Relaxed structures: F-43m ZnTe(110) on P2/c ScNbO4(110)

3 cells of ZnTe(110) on 2 of ScNbO4(110), with [1-1-2] along [1-10]; the film is strained by +0.0% and −3.6% in the plane and +1.5% along its normal. The learned potential PET-MAD placed the film on the substrate, for up to three pairs of terminations. DFT then relaxed up to 6 Å on each side of the interface, with the rest of the substrate held and the rest of the film rigid, and the same atoms of each slab alone.

The interface (20 Nb, 80 O, 20 Sc, 27 Te and 27 Zn atoms), relaxed in r2SCAN+rVV10:
174
Lattice="-0.0962 7.4417 0 -10.1778 0 0 0 0 51.2" pbc="T T F"
O -6.346 0.839 6.566
O -1.257 0.839 6.566
O -5.863 4.289 6.622
O -0.774 4.289 6.622
Sc -6.095 6.288 7.203
Sc -1.007 6.288 7.203
Nb -6.355 2.581 7.298
Nb -1.267 2.581 7.298
O -8.081 2.981 7.691
O -2.992 2.981 7.691
O -9.42 6.882 7.8
O -4.331 6.882 7.8
O -5.469 2.303 8.939
O -0.38 2.303 8.939
O -7.075 5.982 8.933
O -1.986 5.982 8.933
Nb -8.751 6.907 9.515
Nb -3.662 6.907 9.515
Sc -8.775 3.164 9.565
Sc -3.687 3.164 9.565
O -7.917 1.176 9.765
O -2.828 1.176 9.765
O -9.678 4.988 9.8
O -4.59 4.988 9.8
O -7.025 3.673 10.639
O -1.936 3.673 10.639
O -5.284 7.287 10.59
O -0.195 7.287 10.59
Sc -6.198 1.618 10.858
Sc -1.109 1.618 10.858
Nb -6.206 5.343 10.867
Nb -1.117 5.343 10.867
O -7.813 6.351 11.373
O -2.724 6.351 11.373
O -9.569 2.643 11.494
O -4.48 2.643 11.494
O -5.443 5.283 12.579
O -0.355 5.283 12.579
O -7.155 1.581 12.674
O -2.066 1.581 12.674
Nb -8.761 2.604 13.188
Nb -3.672 2.604 13.188
Sc -8.809 6.321 13.192
Sc -3.72 6.321 13.192
O -9.7 0.673 13.445
O -4.611 0.673 13.445
O -7.988 4.303 13.411
O -2.899 4.303 13.411
O -5.278 2.946 14.282
O -0.19 2.946 14.282
O -7.086 6.758 14.316
O -1.998 6.758 14.316
Nb -6.217 1.015 14.538
Nb -1.128 1.015 14.538
Sc -6.265 4.74 14.535
Sc -1.176 4.74 14.535
O -7.823 2.038 15.053
O -2.734 2.038 15.053
O -9.631 5.778 15.148
O -4.542 5.778 15.148
O -5.443 0.959 16.251
O -0.354 0.959 16.251
O -7.251 4.699 16.346
O -2.163 4.699 16.346
Sc -8.809 1.997 16.863
Sc -3.72 1.997 16.863
Nb -8.857 5.722 16.86
Nb -3.769 5.722 16.86
O -9.796 3.791 17.117
O -4.707 3.791 17.117
O -8.084 7.421 17.083
O -2.995 7.421 17.083
O -7.086 2.433 17.987
O -1.998 2.433 17.987
O -5.375 6.064 17.953
O -0.286 6.064 17.953
Sc -6.265 0.416 18.206
Sc -1.176 0.416 18.206
Nb -6.313 4.132 18.21
Nb -1.224 4.132 18.21
O -7.919 5.156 18.724
O -2.83 5.156 18.724
O -9.631 1.454 18.819
O -4.542 1.454 18.819
O -5.503 4.103 19.903
O -0.416 4.09 19.901
O -7.266 0.367 20.026
O -2.162 0.381 20.031
Nb -8.85 1.39 20.532
Nb -3.791 1.377 20.538
Sc -8.871 5.12 20.543
Sc -3.795 5.142 20.541
O -8.047 3.072 20.737
O -2.994 3.064 20.764
O -9.877 6.888 20.817
O -4.818 6.892 20.79
O -5.41 1.732 21.578
O -0.294 1.742 21.614
O -2.068 5.554 21.637
O -7.188 5.553 21.691
Sc -6.293 3.554 21.816
Sc -1.23 3.555 21.803
Nb -6.413 7.269 21.934
Nb -1.322 7.264 21.881
O -2.912 0.726 22.463
O -7.963 0.8 22.479
O -9.667 4.447 22.459
O -4.564 4.54 22.486
O -7.096 3.528 23.631
O -2.056 3.609 23.632
O -5.622 7.235 23.588
O -0.665 7.311 23.613
Nb -8.669 4.326 24.048
Nb -3.723 4.092 24.102
Sc -9.006 0.487 24.227
Sc -3.809 0.479 24.249
O -4.445 2.409 24.446
O -8.464 6.107 24.538
O -3.512 5.859 24.994
O -9.43 2.998 25.114
Te -2.522 2.713 26.9
Te -6.172 5.03 26.855
Zn -3.557 5.222 26.947
Zn -10.121 2.805 26.968
Te -9.359 0.322 27.137
Zn -6.979 7.322 27.589
Zn -3.252 1.619 29.142
Te -2.672 6.504 29.073
Te -5.867 1.558 29.237
Te -9.364 4.027 29.166
Zn -6.768 4.037 29.168
Zn -0.088 6.452 29.261
Zn -10.14 2.796 31.343
Zn -3.388 5.293 31.318
Te -9.321 0.305 31.367
Zn -6.713 0.293 31.375
Te -2.554 2.8 31.365
Te -5.985 5.25 31.356
Te -5.94 1.54 33.533
Zn -3.343 1.547 33.533
Te -9.364 4.021 33.533
Zn -6.767 4.028 33.533
Zn -10.192 6.508 33.533
Te -2.611 6.501 33.533
Te -9.316 0.3 35.716
Zn -6.719 0.307 35.716
Zn -10.144 2.788 35.716
Te -2.563 2.78 35.716
Te -5.988 5.261 35.716
Zn -3.391 5.268 35.716
Te -5.94 1.54 37.9
Zn -3.343 1.547 37.9
Te -9.364 4.021 37.9
Zn -6.767 4.028 37.9
Zn -10.192 6.508 37.9
Te -2.611 6.501 37.9
Zn -6.729 0.299 40.048
Zn -10.154 2.78 40.048
Zn -3.401 5.261 40.048
Te -9.33 0.287 40.099
Te -2.577 2.767 40.099
Te -6.002 5.248 40.099
Te -5.942 1.551 42.22
Te -9.367 4.032 42.22
Te -2.614 6.512 42.22
Zn -3.337 1.574 42.349
Zn -6.762 4.054 42.349
Zn -10.187 6.535 42.349
Zn -0.237 2.396 43.903
Zn -3.661 4.877 43.903
Zn -7.086 7.357 43.903
Te -9.422 0.157 44.652
Te -2.669 2.637 44.652
Te -6.093 5.118 44.652

The strained slab of F-43m ZnTe(110) alone (27 Te and 27 Zn atoms), relaxed in r2SCAN+rVV10:
54
Lattice="-0.0962 7.4417 0 -10.1778 0 0 0 0 32" pbc="T T F"
Te -9.385 0.18 7.063
Te -2.632 2.661 7.062
Te -6.056 5.141 7.063
Zn -0.202 2.417 7.817
Zn -3.626 4.898 7.816
Zn -7.049 7.378 7.815
Zn -3.3 1.599 9.367
Zn -6.724 4.078 9.368
Zn -10.15 6.559 9.368
Te -5.906 1.574 9.498
Te -9.331 4.054 9.499
Te -2.578 6.535 9.499
Te -9.291 0.312 11.616
Te -2.538 2.793 11.616
Te -5.963 5.273 11.617
Zn -6.69 0.324 11.67
Zn -10.115 2.804 11.67
Zn -3.362 5.285 11.67
Te -5.899 1.57 13.819
Zn -3.302 1.577 13.818
Te -9.323 4.05 13.819
Zn -6.726 4.057 13.818
Zn -10.151 6.538 13.818
Te -2.57 6.531 13.819
Te -9.275 0.329 16.002
Zn -6.678 0.336 16.002
Zn -10.103 2.817 16.002
Te -2.522 2.81 16.002
Te -5.947 5.29 16.002
Zn -3.35 5.297 16.002
Te -5.899 1.57 18.186
Zn -3.302 1.577 18.185
Te -9.323 4.05 18.186
Zn -6.726 4.057 18.185
Zn -10.151 6.538 18.185
Te -2.57 6.531 18.186
Zn -6.688 0.329 20.334
Zn -10.113 2.809 20.334
Zn -3.36 5.29 20.334
Te -9.289 0.316 20.384
Te -2.536 2.797 20.384
Te -5.961 5.277 20.384
Te -5.902 1.581 22.506
Te -9.326 4.061 22.506
Te -2.573 6.542 22.506
Zn -3.297 1.603 22.635
Zn -6.721 4.084 22.635
Zn -10.146 6.564 22.635
Zn -0.196 2.425 24.188
Zn -3.62 4.906 24.188
Zn -7.045 7.387 24.188
Te -9.381 0.186 24.938
Te -2.628 2.666 24.938
Te -6.053 5.147 24.938
